Relaxed structures from a DFT study of Ti(CH3CH(CH3)O)3 adsorbed on Al-terminated γ-TiAl(110)

They can include metastable forms and reference structures, such as a clean host or a free molecule. Learned potentials proposed many of the starting structures, and made any amorphous part.

A slab (Al64C9H21O3Ti49), relaxed in rev-vdW-DF2 with the first 64 atoms held:
146
Lattice="13.8647 0 0 -4.3372 13.1689 0 0 0 27.5" pbc="T T F"
Al 5.795 0.823 6
Al 12.727 0.823 6
Al 3.519 2.469 6
Al 10.452 2.469 6
Al 1.244 4.115 6
Al 8.177 4.115 6
Al -1.031 5.761 6
Al 5.901 5.761 6
Al 3.626 7.407 6
Al 10.559 7.407 6
Al 1.351 9.054 6
Al 8.283 9.054 6
Al -0.924 10.7 6
Al 6.008 10.7 6
Al -3.2 12.346 6
Al 3.733 12.346 6
Ti 3.466 0 7.404
Ti 10.399 0 7.404
Ti 1.191 1.646 7.404
Ti 8.123 1.646 7.404
Ti -1.084 3.292 7.404
Ti 5.848 3.292 7.404
Ti 3.573 4.938 7.404
Ti 10.505 4.938 7.404
Ti 1.298 6.584 7.404
Ti 8.23 6.584 7.404
Ti -0.978 8.23 7.404
Ti 5.955 8.23 7.404
Ti -3.253 9.877 7.404
Ti 3.679 9.877 7.404
Ti 1.404 11.523 7.404
Ti 8.337 11.523 7.404
Al 5.795 0.823 8.808
Al 12.727 0.823 8.808
Al 3.519 2.469 8.808
Al 10.452 2.469 8.808
Al 1.244 4.115 8.808
Al 8.177 4.115 8.808
Al -1.031 5.761 8.808
Al 5.901 5.761 8.808
Al 3.626 7.407 8.808
Al 10.559 7.407 8.808
Al 1.351 9.054 8.808
Al 8.283 9.054 8.808
Al -0.924 10.7 8.808
Al 6.008 10.7 8.808
Al -3.2 12.346 8.808
Al 3.733 12.346 8.808
Ti 3.466 0 10.212
Ti 10.399 0 10.212
Ti 1.191 1.646 10.212
Ti 8.123 1.646 10.212
Ti -1.084 3.292 10.212
Ti 5.848 3.292 10.212
Ti 3.573 4.938 10.212
Ti 10.505 4.938 10.212
Ti 1.298 6.584 10.212
Ti 8.23 6.584 10.212
Ti -0.978 8.23 10.212
Ti 5.955 8.23 10.212
Ti -3.253 9.877 10.212
Ti 3.679 9.877 10.212
Ti 1.404 11.523 10.212
Ti 8.337 11.523 10.212
Al 5.799 0.822 11.619
Al 12.728 0.829 11.63
Al 3.518 2.461 11.626
Al 10.453 2.473 11.627
Al 1.241 4.112 11.632
Al 8.164 4.121 11.624
Al -1.038 5.761 11.619
Al 5.886 5.764 11.645
Al 3.624 7.397 11.625
Al 10.551 7.41 11.632
Al 1.358 9.043 11.626
Al 8.292 9.057 11.63
Al -0.919 10.698 11.626
Al 6.016 10.712 11.625
Al -3.195 12.348 11.627
Al 3.737 12.35 11.626
Ti 3.479 0.002 13.05
Ti 10.406 0.015 13.046
Ti 1.189 1.646 13.043
Ti 8.122 1.663 13.036
Ti 10.484 4.938 13.029
Ti 1.298 6.562 13.041
Ti -0.971 8.235 13.038
Ti 5.985 8.276 13.045
Ti -3.24 9.888 13.048
Ti 3.705 9.885 13.041
Ti 1.415 11.501 13.034
Ti 8.349 11.534 13.043
Ti -1.08 3.301 13.069
Ti 5.83 3.312 13.062
Ti 3.54 4.864 13.141
Ti 8.192 6.582 13.075
Al 5.824 0.79 14.317
Al 8.167 4.116 14.342
Al -1.079 5.776 14.315
Al 3.629 7.437 14.296
Al 12.736 0.833 14.371
Al 10.448 2.478 14.357
Al 10.547 7.414 14.353
Al 1.363 9.039 14.357
Al 8.295 9.064 14.371
Al -0.912 10.7 14.359
Al 6.024 10.723 14.366
Al -3.188 12.354 14.359
Al 3.745 12.353 14.352
Al 3.516 2.325 14.491
Al 1.158 4.101 14.512
Al 5.916 5.834 14.514
Ti 3.585 4.76 15.798
O 3.835 2.865 16.274
O 1.671 4.611 16.304
O 5.271 5.639 16.311
H 0.272 6.083 16.664
H 2.747 0.438 16.957
H 1.547 1.746 17.115
H 7.885 5.872 17.092
H 6.391 7.959 17.09
H -0.664 3.851 17.294
C 0.882 5.364 17.251
H 5.2 0.889 17.506
C 2.454 1.312 17.559
C 3.584 2.326 17.6
H 7.197 4.298 17.579
C 5.788 5.954 17.631
H 2.441 6.841 17.568
H 4.729 7.854 17.717
C 7.187 5.378 17.787
C 5.749 7.462 17.834
C -0.037 4.415 18.001
C 4.887 1.743 18.128
H 5.689 2.494 18.112
H 3.281 3.18 18.238
C 1.808 6.158 18.161
H 5.111 5.464 18.358
H 2.22 0.971 18.58
H 0.547 3.699 18.6
H -0.699 4.98 18.675
H 2.45 5.487 18.756
H 7.547 5.541 18.814
H 6.111 7.72 18.841
H 1.224 6.776 18.859
H 4.755 1.389 19.162

A slab (Al64C9H21O3Ti49), relaxed in rev-vdW-DF2 with the first 64 atoms held:
146
Lattice="13.8647 0 0 -4.3372 13.1689 0 0 0 27.5" pbc="T T F"
Al 5.795 0.823 6
Al 12.727 0.823 6
Al 3.519 2.469 6
Al 10.452 2.469 6
Al 1.244 4.115 6
Al 8.177 4.115 6
Al -1.031 5.761 6
Al 5.901 5.761 6
Al 3.626 7.407 6
Al 10.559 7.407 6
Al 1.351 9.054 6
Al 8.283 9.054 6
Al -0.924 10.7 6
Al 6.008 10.7 6
Al -3.2 12.346 6
Al 3.733 12.346 6
Ti 3.466 0 7.404
Ti 10.399 0 7.404
Ti 1.191 1.646 7.404
Ti 8.123 1.646 7.404
Ti -1.084 3.292 7.404
Ti 5.848 3.292 7.404
Ti 3.573 4.938 7.404
Ti 10.505 4.938 7.404
Ti 1.298 6.584 7.404
Ti 8.23 6.584 7.404
Ti -0.978 8.23 7.404
Ti 5.955 8.23 7.404
Ti -3.253 9.877 7.404
Ti 3.679 9.877 7.404
Ti 1.404 11.523 7.404
Ti 8.337 11.523 7.404
Al 5.795 0.823 8.808
Al 12.727 0.823 8.808
Al 3.519 2.469 8.808
Al 10.452 2.469 8.808
Al 1.244 4.115 8.808
Al 8.177 4.115 8.808
Al -1.031 5.761 8.808
Al 5.901 5.761 8.808
Al 3.626 7.407 8.808
Al 10.559 7.407 8.808
Al 1.351 9.054 8.808
Al 8.283 9.054 8.808
Al -0.924 10.7 8.808
Al 6.008 10.7 8.808
Al -3.2 12.346 8.808
Al 3.733 12.346 8.808
Ti 3.466 0 10.212
Ti 10.399 0 10.212
Ti 1.191 1.646 10.212
Ti 8.123 1.646 10.212
Ti -1.084 3.292 10.212
Ti 5.848 3.292 10.212
Ti 3.573 4.938 10.212
Ti 10.505 4.938 10.212
Ti 1.298 6.584 10.212
Ti 8.23 6.584 10.212
Ti -0.978 8.23 10.212
Ti 5.955 8.23 10.212
Ti -3.253 9.877 10.212
Ti 3.679 9.877 10.212
Ti 1.404 11.523 10.212
Ti 8.337 11.523 10.212
Al 5.792 0.818 11.629
Al 12.727 0.815 11.63
Al 3.51 2.479 11.63
Al 10.442 2.459 11.625
Al 1.239 4.13 11.645
Al 8.175 4.11 11.627
Al -1.019 5.767 11.625
Al 5.905 5.757 11.617
Al 3.633 7.412 11.624
Al 10.569 7.404 11.623
Al 1.352 9.056 11.633
Al 8.285 9.05 11.625
Al -0.927 10.706 11.618
Al 6.005 10.695 11.626
Al 3.725 12.342 11.632
Al -3.204 12.352 11.632
Ti 3.462 0.016 13.03
Ti 8.112 1.635 13.047
Ti 12.745 3.249 13.044
Ti 5.833 3.285 13.039
Ti 10.51 4.916 13.042
Ti 8.255 6.584 13.032
Ti -0.961 8.238 13.03
Ti 5.957 8.22 13.046
Ti 3.673 9.877 13.046
Ti 10.606 9.869 13.035
Ti 8.328 11.508 13.047
Ti 6.053 13.156 13.044
Ti 1.181 1.681 13.077
Ti 3.555 4.954 13.062
Ti 1.365 6.642 13.146
Ti 1.395 11.506 13.077
Al 5.945 5.745 14.312
Al -1.052 5.755 14.297
Al -0.957 10.735 14.314
Al 5.787 0.82 14.358
Al 12.721 0.811 14.372
Al 10.434 2.449 14.366
Al 3.515 2.475 14.355
Al 8.175 4.105 14.352
Al 10.576 7.403 14.355
Al 8.284 9.042 14.358
Al 6.003 10.688 14.356
Al 3.726 12.334 14.372
Al -3.21 12.352 14.353
Al 1.185 4.095 14.48
Al 3.767 7.46 14.49
Al 1.318 9.112 14.531
Ti 1.512 6.593 15.824
O 1.193 4.701 16.297
O 3.378 7.031 16.288
O 0.984 8.443 16.329
H -0.953 9.12 16.554
H 4.935 9.246 16.86
H -0.87 3.197 16.973
H 1.603 2.858 17.098
H 5.937 6.985 17.221
C -0.085 8.877 17.203
H 3.216 9.551 17.214
H 0.669 10.908 17.251
C 1.155 3.81 17.444
H -0.807 6.855 17.536
C 4.109 9.007 17.547
C 3.868 7.506 17.575
C -0.294 3.565 17.835
H 4.959 5.645 17.877
C 5.129 6.729 17.925
C 0.353 10.122 17.954
C -0.481 7.732 18.122
H -0.763 4.493 18.197
H 3.033 4.54 18.235
H 3.075 7.276 18.313
H -0.348 2.813 18.637
C 2 4.376 18.571
H 4.382 9.358 18.554
H 1.194 9.896 18.628
H -0.482 10.514 18.555
H 0.359 7.444 18.776
H -1.326 8.027 18.762
H 1.584 5.331 18.931
H 5.463 6.989 18.941
H 2.018 3.676 19.419

A slab (Al64C9H21O3Ti49), relaxed in rev-vdW-DF2 with the first 64 atoms held:
146
Lattice="13.8647 0 0 -4.3372 13.1689 0 0 0 27.5" pbc="T T F"
Al 5.795 0.823 6
Al 12.727 0.823 6
Al 3.519 2.469 6
Al 10.452 2.469 6
Al 1.244 4.115 6
Al 8.177 4.115 6
Al -1.031 5.761 6
Al 5.901 5.761 6
Al 3.626 7.407 6
Al 10.559 7.407 6
Al 1.351 9.054 6
Al 8.283 9.054 6
Al -0.924 10.7 6
Al 6.008 10.7 6
Al -3.2 12.346 6
Al 3.733 12.346 6
Ti 3.466 0 7.404
Ti 10.399 0 7.404
Ti 1.191 1.646 7.404
Ti 8.123 1.646 7.404
Ti -1.084 3.292 7.404
Ti 5.848 3.292 7.404
Ti 3.573 4.938 7.404
Ti 10.505 4.938 7.404
Ti 1.298 6.584 7.404
Ti 8.23 6.584 7.404
Ti -0.978 8.23 7.404
Ti 5.955 8.23 7.404
Ti -3.253 9.877 7.404
Ti 3.679 9.877 7.404
Ti 1.404 11.523 7.404
Ti 8.337 11.523 7.404
Al 5.795 0.823 8.808
Al 12.727 0.823 8.808
Al 3.519 2.469 8.808
Al 10.452 2.469 8.808
Al 1.244 4.115 8.808
Al 8.177 4.115 8.808
Al -1.031 5.761 8.808
Al 5.901 5.761 8.808
Al 3.626 7.407 8.808
Al 10.559 7.407 8.808
Al 1.351 9.054 8.808
Al 8.283 9.054 8.808
Al -0.924 10.7 8.808
Al 6.008 10.7 8.808
Al -3.2 12.346 8.808
Al 3.733 12.346 8.808
Ti 3.466 0 10.212
Ti 10.399 0 10.212
Ti 1.191 1.646 10.212
Ti 8.123 1.646 10.212
Ti -1.084 3.292 10.212
Ti 5.848 3.292 10.212
Ti 3.573 4.938 10.212
Ti 10.505 4.938 10.212
Ti 1.298 6.584 10.212
Ti 8.23 6.584 10.212
Ti -0.978 8.23 10.212
Ti 5.955 8.23 10.212
Ti -3.253 9.877 10.212
Ti 3.679 9.877 10.212
Ti 1.404 11.523 10.212
Ti 8.337 11.523 10.212
Al 5.797 0.821 11.626
Al 12.716 0.826 11.624
Al 3.52 2.463 11.629
Al 10.441 2.475 11.642
Al 1.246 4.11 11.633
Al 8.179 4.113 11.627
Al -1.018 5.758 11.627
Al 5.908 5.762 11.629
Al 3.631 7.407 11.633
Al 10.565 7.415 11.621
Al 1.357 9.042 11.626
Al 8.283 9.06 11.623
Al -0.93 10.69 11.62
Al 6.002 10.709 11.624
Al -3.207 12.344 11.623
Al 3.724 12.353 11.642
Ti 1.187 1.636 13.035
Ti 5.853 3.288 13.041
Ti 10.541 4.976 13.038
Ti 8.256 6.61 13.045
Ti -0.966 8.222 13.036
Ti 5.963 8.237 13.034
Ti 10.607 9.879 13.034
Ti 1.378 11.476 13.036
Ti 8.319 11.535 13.035
Ti -0.888 13.136 13.044
Ti 10.363 0.024 13.072
Ti 8.12 1.648 13.132
Ti 12.76 3.284 13.071
Ti 3.586 4.929 13.053
Ti 1.314 6.573 13.052
Ti 3.68 9.897 13.069
Al 5.752 0.788 14.311
Al 12.73 0.815 14.335
Al 3.512 2.444 14.345
Al 8.196 4.165 14.313
Al 5.923 5.776 14.345
Al 6.015 10.698 14.336
Al 1.248 4.101 14.364
Al -1.014 5.761 14.367
Al 3.641 7.408 14.364
Al 10.577 7.426 14.363
Al 1.356 9.037 14.366
Al 8.287 9.068 14.355
Al -0.936 10.677 14.363
Al -3.213 12.337 14.355
Al 10.513 2.542 14.526
Al 3.68 12.263 14.524
Ti 8.221 1.572 15.93
O 10.015 2.231 16.332
O 3.804 12.831 16.333
H 5.472 3.569 16.512
O 7.076 2.41 17.03
H 11.449 4.429 17.027
H 2.06 10.854 16.98
H 12.591 2.134 17.225
H 4.578 10.367 17.208
C 5.974 3.218 17.436
H 9.749 4.61 17.531
H 1.423 12.433 17.506
H 4.638 1.522 17.632
H 7.188 5.008 17.581
C 3.582 12.24 17.647
C 10.515 2.581 17.655
C 10.691 4.087 17.749
C 2.179 11.663 17.718
H 11.641 0.729 17.789
H 5.668 11.652 17.803
C 11.799 1.81 17.918
C 4.668 11.208 17.913
C 5.002 2.365 18.239
C 6.499 4.422 18.207
H 9.736 2.257 18.371
H 3.676 13.07 18.373
H 4.132 2.966 18.544
H 5.665 5.076 18.503
H 1.99 11.254 18.722
H 11.021 4.365 18.762
H 12.144 1.994 18.947
H 4.57 10.815 18.936
H 5.49 1.967 19.143
H 7.032 4.099 19.116

A slab (Al64C9H21O3Ti49), relaxed in rev-vdW-DF2 with the first 64 atoms held:
146
Lattice="13.8647 0 0 -4.3372 13.1689 0 0 0 27.5" pbc="T T F"
Al 5.795 0.823 6
Al 12.727 0.823 6
Al 3.519 2.469 6
Al 10.452 2.469 6
Al 1.244 4.115 6
Al 8.177 4.115 6
Al -1.031 5.761 6
Al 5.901 5.761 6
Al 3.626 7.407 6
Al 10.559 7.407 6
Al 1.351 9.054 6
Al 8.283 9.054 6
Al -0.924 10.7 6
Al 6.008 10.7 6
Al -3.2 12.346 6
Al 3.733 12.346 6
Ti 3.466 0 7.404
Ti 10.399 0 7.404
Ti 1.191 1.646 7.404
Ti 8.123 1.646 7.404
Ti -1.084 3.292 7.404
Ti 5.848 3.292 7.404
Ti 3.573 4.938 7.404
Ti 10.505 4.938 7.404
Ti 1.298 6.584 7.404
Ti 8.23 6.584 7.404
Ti -0.978 8.23 7.404
Ti 5.955 8.23 7.404
Ti -3.253 9.877 7.404
Ti 3.679 9.877 7.404
Ti 1.404 11.523 7.404
Ti 8.337 11.523 7.404
Al 5.795 0.823 8.808
Al 12.727 0.823 8.808
Al 3.519 2.469 8.808
Al 10.452 2.469 8.808
Al 1.244 4.115 8.808
Al 8.177 4.115 8.808
Al -1.031 5.761 8.808
Al 5.901 5.761 8.808
Al 3.626 7.407 8.808
Al 10.559 7.407 8.808
Al 1.351 9.054 8.808
Al 8.283 9.054 8.808
Al -0.924 10.7 8.808
Al 6.008 10.7 8.808
Al -3.2 12.346 8.808
Al 3.733 12.346 8.808
Ti 3.466 0 10.212
Ti 10.399 0 10.212
Ti 1.191 1.646 10.212
Ti 8.123 1.646 10.212
Ti -1.084 3.292 10.212
Ti 5.848 3.292 10.212
Ti 3.573 4.938 10.212
Ti 10.505 4.938 10.212
Ti 1.298 6.584 10.212
Ti 8.23 6.584 10.212
Ti -0.978 8.23 10.212
Ti 5.955 8.23 10.212
Ti -3.253 9.877 10.212
Ti 3.679 9.877 10.212
Ti 1.404 11.523 10.212
Ti 8.337 11.523 10.212
Al 5.803 0.814 11.625
Al 12.735 0.826 11.631
Al 3.524 2.467 11.624
Al 10.46 2.481 11.625
Al 1.248 4.119 11.627
Al 8.181 4.119 11.626
Al -1.03 5.769 11.63
Al 5.906 5.761 11.618
Al 3.623 7.4 11.625
Al 10.561 7.412 11.628
Al 1.348 9.05 11.634
Al 8.27 9.059 11.625
Al -0.932 10.699 11.617
Al 5.993 10.702 11.647
Al -3.208 12.348 11.632
Al 3.732 12.334 11.625
Ti 3.472 0.005 13.035
Ti 10.429 0.043 13.048
Ti 1.204 1.66 13.047
Ti 8.149 1.651 13.042
Ti -1.072 3.305 13.045
Ti 5.858 3.273 13.032
Ti 3.583 4.938 13.044
Ti 10.512 4.952 13.046
Ti 1.294 6.584 13.05
Ti 8.23 6.601 13.036
Ti 10.59 9.876 13.029
Ti 1.404 11.502 13.035
Ti -0.971 8.241 13.072
Ti 5.935 8.249 13.066
Ti 3.649 9.8 13.144
Ti 8.297 11.52 13.077
Al 5.932 5.732 14.314
Al 8.273 9.053 14.343
Al -0.973 10.715 14.31
Al 3.736 12.369 14.296
Al 5.806 0.81 14.352
Al 12.74 0.835 14.369
Al 3.532 2.467 14.354
Al 10.468 2.492 14.366
Al 1.256 4.126 14.366
Al 8.187 4.122 14.352
Al -1.023 5.772 14.373
Al 10.555 7.416 14.357
Al -3.21 12.353 14.353
Al 3.623 7.27 14.481
Al 1.271 9.046 14.518
Al 6.018 10.766 14.521
Ti 3.697 9.672 15.813
O 3.877 7.751 16.299
O 1.787 9.589 16.324
O 5.372 10.566 16.318
H 0.339 11.04 16.532
H 3.489 5.1 16.605
H 6.799 12.749 17.025
C 0.979 10.416 17.193
H 7.976 10.465 17.166
H 2.49 11.968 17.327
H 2.215 7.125 17.359
H -0.513 8.865 17.407
C 3.786 5.645 17.513
C 3.317 7.09 17.469
H 4.883 5.597 17.602
C 5.902 10.878 17.637
H 5.119 12.906 17.589
H 7.047 9.033 17.696
C 6.071 12.383 17.765
C 7.196 10.11 17.859
C 0.095 9.523 18.046
C 1.86 11.359 17.998
H 3.342 5.136 18.382
H 5.146 10.53 18.366
H 1.235 12.054 18.579
C 3.738 7.85 18.716
H 0.704 8.896 18.717
H 3.381 8.889 18.694
H -0.584 10.135 18.659
H 2.502 10.813 18.707
H 4.836 7.854 18.805
H 6.433 12.639 18.772
H 7.553 10.265 18.889
H 3.32 7.372 19.615
